Relaxed surfaces of BaGaC3 (P6/mmm)

Miller indices refer to the conventional cell with roughly a = 4.4 Å, c = 10.0 Å. A slab's termination, or an adsorbate's site, needn't be the most stable one. Unless it was free, the lattice is the bulk crystal's, which may come from another functional.

A (0001) slab (4 Ba, 12 C and 4 Ga atoms), relaxed in r2SCAN with the first 10 atoms held:
20
Lattice="4.3348 0 0 -2.1674 3.7541 0 0 0 33.6824" pbc="T T F"
Ga 2.167 1.251 13.05
Ga 0 2.503 13.05
Ba 0 0 15.482
C 1.444 0 18.201
C 2.891 0 18.201
C -0.722 1.25 18.201
C 0.722 1.25 18.201
C -1.445 2.504 18.201
C 1.445 2.504 18.201
Ba 0 0 20.92
C 1.444 0 7.868
C 2.89 0 7.868
C -0.722 1.251 7.868
C 0.722 1.251 7.868
C -1.445 2.503 7.868
C 1.445 2.503 7.868
Ba 0 0 10.633
Ga 2.167 1.251 23.365
Ga 0 2.503 23.365
Ba 0 0 25.752
